Relaxed structures: NiGa on InAlAs2(001)

The contact is strained to fit the semiconductor's face, in one or more orientations, and the learned potential PET-MAD chose the terminations. DFT then relaxed each cell, with the semiconductor's middle held.

A periodic cell with two interfaces (Al16As32Ga42In20Ni42), relaxed in r2SCAN:
152
Lattice="8.3112 0 0 0 8.3112 0 0.0031 -3.584 40.6909" pbc="T T T"
As 2.078 0 0
As 6.233 0 0
As 2.078 4.156 0
As 6.233 4.156 0
In 2.078 2.078 1.603
In 6.233 2.078 1.603
In 2.078 6.233 1.603
In 6.233 6.233 1.603
As 0 2.078 3.206
As 4.156 2.078 3.206
As 0 6.233 3.206
As 4.156 6.233 3.206
Al 0 0 4.554
Al 4.156 0 4.554
Al 0 4.156 4.554
Al 4.156 4.156 4.554
As 2.077 0.002 5.908
As 6.233 0.002 5.908
As 2.077 4.144 5.909
As 6.233 4.144 5.909
In 2.075 2.071 7.526
In 6.231 2.071 7.527
In 2.075 6.228 7.499
In 6.231 6.228 7.499
As 4.152 2.063 9.136
As 8.308 2.063 9.136
As 4.153 6.225 9.096
As 8.309 6.225 9.096
Al 4.153 -0.033 10.474
Al 8.309 -0.033 10.474
Al 4.153 4.162 10.46
Al 8.308 4.162 10.46
As 2.074 -0.064 11.842
As 6.23 -0.064 11.842
As 2.074 4.181 11.824
As 6.229 4.181 11.824
In 2.061 2.069 13.413
In 6.217 2.069 13.413
In 2.06 6.198 13.552
In 6.216 6.198 13.553
Ga 4.137 6.129 15.618
Ga 8.293 6.129 15.618
Ga 4.136 0.585 15.716
Ga 8.291 0.585 15.716
Ga 4.136 3.346 15.686
Ga 8.291 3.346 15.686
Ni 2.057 -0.798 15.865
Ni 6.213 -0.798 15.865
Ni 2.056 1.971 15.863
Ni 6.211 1.971 15.863
Ni 2.059 4.741 15.854
Ni 6.214 4.741 15.854
Ni 4.14 -0.843 17.813
Ni 8.296 -0.843 17.813
Ni 4.142 1.979 17.833
Ni 8.298 1.979 17.833
Ni 4.14 4.766 17.788
Ni 8.296 4.765 17.787
Ga 2.065 0.588 17.868
Ga 6.221 0.587 17.868
Ga 2.065 3.353 17.867
Ga 6.221 3.353 17.867
Ga 2.064 6.12 17.859
Ga 6.219 6.12 17.859
Ni 2.083 -0.821 19.925
Ni 6.239 -0.821 19.925
Ga 0.003 0.578 19.878
Ga 4.159 0.578 19.878
Ga 0.003 3.361 19.887
Ga 4.159 3.361 19.887
Ni 2.083 4.747 19.93
Ni 6.238 4.747 19.93
Ga 0.003 6.116 19.906
Ga 4.159 6.116 19.906
Ni 2.083 1.974 19.951
Ni 6.239 1.974 19.951
Ni 0.005 -0.788 21.964
Ni 4.161 -0.788 21.964
Ga 2.082 0.58 21.98
Ga 6.238 0.58 21.98
Ni 0.004 1.958 21.964
Ni 4.16 1.958 21.964
Ga 2.082 3.354 21.98
Ga 6.238 3.354 21.98
Ni 0.005 4.729 21.976
Ni 4.161 4.729 21.976
Ga 2.082 6.12 21.98
Ga 6.238 6.12 21.98
Ni 2.082 -0.808 24.022
Ni 6.238 -0.808 24.022
Ga 0.005 0.582 24.046
Ga 4.16 0.582 24.046
Ni 2.083 1.972 24.026
Ni 6.239 1.972 24.026
Ga 0.005 3.342 24.04
Ga 4.16 3.342 24.04
Ni 2.083 4.734 24.024
Ni 6.238 4.734 24.024
Ga 0.005 6.129 24.035
Ga 4.16 6.129 24.035
Ga 2.083 -2.216 26.133
Ga 6.238 -2.216 26.133
Ni 0.005 -0.791 26.109
Ni 4.16 -0.791 26.109
Ga 2.083 0.58 26.08
Ga 6.239 0.58 26.08
Ni 0.006 1.957 26.121
Ni 4.161 1.957 26.121
Ga 2.083 3.376 26.135
Ga 6.239 3.376 26.135
Ni 0.004 4.732 26.057
Ni 4.16 4.732 26.057
Ga 0.008 -2.195 28.15
Ga 4.164 -2.195 28.15
Ni 2.086 -0.783 28.112
Ni 6.242 -0.783 28.112
Ni 2.086 1.937 28.106
Ni 6.241 1.937 28.106
Ga 0.008 3.363 28.155
Ga 4.164 3.363 28.155
Ga 0.008 0.577 28.321
Ga 4.164 0.577 28.321
Ni 2.086 4.738 28.402
Ni 6.242 4.738 28.402
In 2.084 3.031 30.449
In 6.239 3.032 30.449
In 2.085 -1.882 30.453
In 6.24 -1.882 30.453
As 0.006 -1.535 32.074
As 4.162 -1.535 32.074
As 0.006 2.681 32.07
As 4.161 2.681 32.07
Al 0.005 0.574 33.399
Al 4.161 0.574 33.399
Al 0.005 4.727 33.465
Al 4.161 4.727 33.465
As 2.083 0.572 34.768
As 6.238 0.572 34.768
As 2.083 4.727 34.808
As 6.239 4.728 34.808
In 2.081 -1.506 36.393
In 6.236 -1.506 36.393
In 2.081 2.649 36.393
In 6.236 2.649 36.393
As 0.003 -1.506 37.995
As 4.159 -1.506 37.995
As 0.003 2.649 37.995
As 4.159 2.649 37.995
Al 0.003 0.572 39.343
Al 4.159 0.572 39.343
Al 0.003 4.727 39.343
Al 4.159 4.727 39.343

A periodic cell with two interfaces (Al16As36Ga32In17Ni37), relaxed in r2SCAN:
138
Lattice="8.3112 0 0 0 8.3112 0 -0.0005 -0.0225 37.2831" pbc="T T T"
As 2.078 0 0
As 6.233 0 0
As 2.078 4.156 0
As 6.233 4.156 0
In 2.078 2.078 1.603
In 6.233 2.078 1.603
In 2.078 6.233 1.603
In 6.233 6.233 1.603
As 0 2.078 3.206
As 4.156 2.078 3.206
As 0 6.233 3.206
As 4.156 6.233 3.206
Al 0 0 4.554
Al 4.156 0 4.554
Al 0 4.156 4.554
Al 4.156 4.156 4.554
As 2.079 4.151 5.903
As 6.232 4.152 5.902
As 2.077 8.306 5.903
As 6.234 8.306 5.902
In 2.077 2.072 7.519
In 6.233 2.072 7.517
In 2.077 6.228 7.521
In 6.233 6.228 7.52
As 4.156 2.052 9.117
As 8.309 2.085 9.116
As 4.155 6.24 9.12
As 8.31 6.208 9.12
Al 4.153 4.144 10.433
Al 0.001 8.303 10.433
Al 8.31 4.144 10.515
Al 4.155 8.302 10.515
As 2.121 4.135 11.832
As 6.186 4.136 11.836
As 2.033 8.296 11.832
As 6.279 8.294 11.836
Ni 2.076 2.06 13.107
Ni 6.231 2.06 13.105
Ni 8.308 4.137 13.125
Ni 2.078 6.215 13.099
Ni 6.234 6.215 13.101
Ni 4.157 8.296 13.125
Ga 8.308 1.993 14.285
Ga 4.154 2.127 14.286
Ga 4.157 6.147 14.278
Ga 0 6.284 14.279
Ga 2.126 4.137 14.425
Ga 6.183 4.14 14.429
Ga 2.027 8.292 14.425
Ga 6.281 8.293 14.43
Ni 2.072 2.058 15.836
Ni 6.228 2.062 15.845
Ni 4.157 4.134 15.844
Ni 8.309 4.135 15.825
Ni 2.083 6.213 15.81
Ni 6.238 6.218 15.838
Ni 4.156 8.296 15.825
Ni 8.308 8.296 15.845
Ga 4.146 2.052 17.188
Ga 8.31 2.066 17.188
Ga 2.07 4.135 17.199
Ga 6.24 4.141 17.203
Ga 0.007 6.206 17.18
Ga 4.158 6.223 17.18
Ga 2.085 8.291 17.199
Ga 6.226 8.294 17.203
Ni 2.084 6.213 18.537
Ni 2.071 2.057 18.591
Ni 6.226 2.063 18.582
Ni 0.003 4.141 18.599
Ni 4.152 4.142 18.587
Ni 6.24 6.219 18.575
Ni 0.004 8.286 18.588
Ni 4.152 8.288 18.599
Ga 4.146 2.062 19.974
Ga 8.306 2.056 19.973
Ga 2.081 4.158 19.98
Ga 6.231 4.153 19.97
Ga 0.018 6.215 19.987
Ga 4.148 6.213 19.987
Ga 2.076 8.267 19.98
Ga 6.237 8.287 19.971
Ni 2.067 2.056 21.306
Ni 6.224 2.067 21.289
Ni 4.175 4.203 21.391
Ni 8.294 4.204 21.391
Ni 2.084 6.212 21.381
Ni 6.239 6.222 21.369
Ni 4.177 8.222 21.393
Ni 8.296 8.223 21.391
Ga 0.008 2.058 22.685
Ga 4.128 2.058 22.686
Ga 2.08 4.176 22.738
Ga 2.08 8.25 22.738
Ga 6.235 4.246 22.773
Ga 6.236 8.203 22.775
Ga 4.168 6.214 22.961
Ga 8.307 6.214 22.96
Ni 6.223 2.078 23.855
Ni 2.064 2.059 23.986
Ni 0.062 0.072 24.167
Ni 4.101 0.074 24.169
Ni 0.062 4.042 24.17
Ni 4.102 4.04 24.172
Ni 2.083 6.214 24.291
As 6.238 4.279 25.365
As 6.238 8.143 25.365
As 2.083 0.115 25.544
As 2.083 4.003 25.543
In 4.532 2.052 25.872
In 7.937 2.053 25.865
In 2.077 6.215 27.055
In 6.233 6.211 27.167
In 2.079 2.067 27.71
As 4.51 2.058 28.644
As 7.959 2.057 28.641
As 0.025 6.212 28.697
As 4.13 6.212 28.697
Al 4.18 -0.015 30.022
Al 8.29 -0.014 30.022
Al 4.18 4.13 30.023
Al 8.29 4.128 30.022
As 2.079 -0.006 31.356
As 2.079 4.117 31.357
As 6.235 4.14 31.399
As 6.235 8.283 31.398
In 2.077 2.055 32.985
In 6.233 2.055 32.985
In 2.077 6.211 32.985
In 6.233 6.211 32.985
As 0 2.055 34.588
As 4.155 2.055 34.588
As 0 6.211 34.588
As 4.155 6.211 34.588
Al 0 -0.023 35.935
Al 4.155 -0.022 35.935
Al 0 4.133 35.935
Al 4.155 4.133 35.935

A periodic cell with two interfaces (Al20As44Ga50In26Ni47), relaxed in r2SCAN:
187
Lattice="4.1556 8.3112 0 -8.3112 4.1556 0 -0.9819 -0.4952 41.281" pbc="T T T"
As -6.233 4.156 0
As -2.078 4.156 0
As 2.078 4.156 0
As -2.078 8.311 0
As 2.078 8.311 0
In -2.078 2.078 1.603
In -6.233 6.233 1.603
In -2.078 6.233 1.603
In 2.078 6.233 1.603
In -2.078 10.389 1.603
As -4.156 2.078 3.206
As 0 2.078 3.206
As -4.156 6.233 3.206
As 0 6.233 3.206
As -4.156 10.389 3.206
Al -8.311 4.156 4.554
Al -4.156 4.156 4.554
Al 0 4.156 4.554
Al -4.156 8.311 4.554
Al 0 8.311 4.554
As -6.231 4.138 5.905
As -2.078 4.145 5.904
As -6.233 8.308 5.901
As -2.076 8.31 5.902
As 2.077 8.322 5.904
In -2.089 2.08 7.532
In -6.25 6.222 7.498
In -2.077 6.227 7.5
In 2.101 6.238 7.496
In -2.057 10.374 7.526
As -0.003 2.066 9.119
As -4.165 6.219 9.085
As 0.015 6.229 9.083
As -4.142 10.388 9.109
As -4.152 2.061 9.167
Al 0.032 4.165 10.437
Al -4.175 8.292 10.43
Al -8.301 4.144 10.48
Al -4.19 4.178 10.484
Al 0.041 8.256 10.493
As -2.059 4.163 11.765
As -6.224 8.304 11.795
As -2.096 8.291 11.772
As -6.269 4.208 11.889
As 2.136 8.217 11.884
In -2.319 2.072 13.357
In -2.138 6.225 13.391
In -1.808 10.367 13.397
In 2.286 6.115 13.566
In -6.352 6.321 13.55
Ni -4.109 2.028 15.096
Ga 0.392 2.768 15.778
Ga 0.858 5.812 15.842
Ga -4.877 6.566 15.818
Ga -4.428 9.613 15.789
Ga -2.409 3.305 16.048
Ga -5.37 3.75 16.039
Ga -1.997 6.193 15.983
Ga 1.341 8.626 16.032
Ga -8.261 4.106 16.056
Ga -1.624 9.045 16.055
Ni -6.168 8.26 17.213
Ni -0.701 4.487 17.285
Ni -3.337 7.883 17.293
Ni -3.695 5.025 17.43
Ni -6.583 5.351 17.437
Ni -1.117 1.643 17.526
Ni 2.549 7.027 17.457
Ni -0.318 7.352 17.466
Ni -2.901 10.741 17.525
Ni -4.101 2.023 17.597
Ga -4.959 6.645 18.749
Ga 0.534 2.9 18.76
Ga -2.419 3.321 18.815
Ga -5.362 3.71 18.837
Ga 0.931 5.718 18.763
Ga -2.013 6.18 18.777
Ga 1.342 8.671 18.845
Ga -1.611 9.049 18.82
Ga -4.557 9.48 18.759
Ga -8.245 4.112 18.869
Ni -3.295 7.842 20.147
Ni -4.095 2.033 20.205
Ni -0.733 4.528 20.174
Ni -3.702 4.998 20.184
Ni -6.58 5.4 20.234
Ni 2.567 6.97 20.23
Ni -0.333 7.373 20.21
Ni -6.157 8.262 20.211
Ni -2.872 10.71 20.242
Ni -1.144 1.675 20.251
Ga 0.496 2.883 21.623
Ga -2.44 3.304 21.586
Ga -5.346 3.702 21.598
Ga -8.233 4.115 21.614
Ga 0.906 5.75 21.621
Ga -2.03 6.185 21.591
Ga -4.909 6.613 21.617
Ga 1.322 8.677 21.587
Ga -1.603 9.069 21.589
Ga -4.503 9.496 21.624
Ni -1.193 1.627 23.014
Ni -4.113 2.045 22.966
Ni -0.79 4.525 23.001
Ni -3.674 4.935 23.01
Ni -6.561 5.345 23.023
Ni 2.582 7.03 23.003
Ni -0.376 7.425 22.968
Ni -3.259 7.864 23.014
Ni -6.136 8.256 23.027
Ni -2.821 10.749 23.022
Ga 1.294 8.697 24.346
Ga 0.471 2.852 24.373
Ga -2.456 3.269 24.379
Ga -5.305 3.686 24.45
Ga -8.24 4.107 24.393
Ga 0.901 5.77 24.378
Ga -2.026 6.195 24.395
Ga -4.883 6.585 24.421
Ga -1.593 9.11 24.403
Ga -4.503 9.534 24.434
Ni -0.333 7.473 25.72
Ni -1.238 1.644 25.804
Ni -0.8 4.487 25.79
Ni -3.612 4.879 25.834
Ni -6.591 5.334 25.768
Ni 2.526 7.108 25.773
Ni -3.234 7.89 25.832
Ni -6.197 8.215 25.753
Ni -2.791 10.778 25.801
Ni -4.071 1.99 25.868
Ga 0.872 5.773 27.15
Ga 0.416 2.869 27.155
Ga -8.27 4.151 27.18
Ga -1.876 6.27 27.16
Ga -4.952 6.598 27.171
Ga 1.286 8.686 27.249
Ga -4.597 9.468 27.192
Ga -2.433 3.196 27.261
Ga -1.472 9.069 27.294
Ga -5.299 3.716 27.43
Ni -3.506 5.15 28.434
Ni -2.893 10.598 28.371
Ni 2.538 6.982 28.52
Ni -3.243 7.904 28.531
Ni -6.258 8.294 28.526
Ni -6.727 5.467 28.565
As 0.613 7.908 29.584
As -2.243 3.579 29.678
As 0.318 3.229 29.792
As -8.081 3.763 29.774
In -4.85 6.623 30.101
In -1.821 6.508 30.186
In -2.936 9.531 30.72
In 1.538 5.607 30.807
In -3.032 1.57 31.216
In -7.384 5.518 31.639
As -0.737 5.78 32.505
As -4.902 9.837 32.623
As -1.065 9.911 32.616
As -4.983 5.768 32.653
As -1.18 1.538 33.038
Al -0.945 7.809 33.946
Al -5.144 3.636 33.986
Al -1.012 3.777 34.026
Al -5.124 7.828 34.033
Al 3.165 7.675 34.117
As -7.192 3.661 35.388
As -3.09 3.684 35.372
As 1.089 3.678 35.366
As -3.02 7.804 35.359
As 1.066 7.789 35.402
In -3.06 1.583 36.983
In -7.215 5.738 36.983
In -3.06 5.738 36.983
In 1.096 5.738 36.983
In -3.06 9.894 36.983
As -0.982 1.583 38.586
As -5.137 5.738 38.586
As -0.982 5.738 38.586
As -5.137 9.894 38.586
As -0.982 9.894 38.586
Al -5.138 3.66 39.933
Al -0.982 3.66 39.933
Al -5.138 7.816 39.933
Al -0.982 7.816 39.933
Al 3.174 7.816 39.933
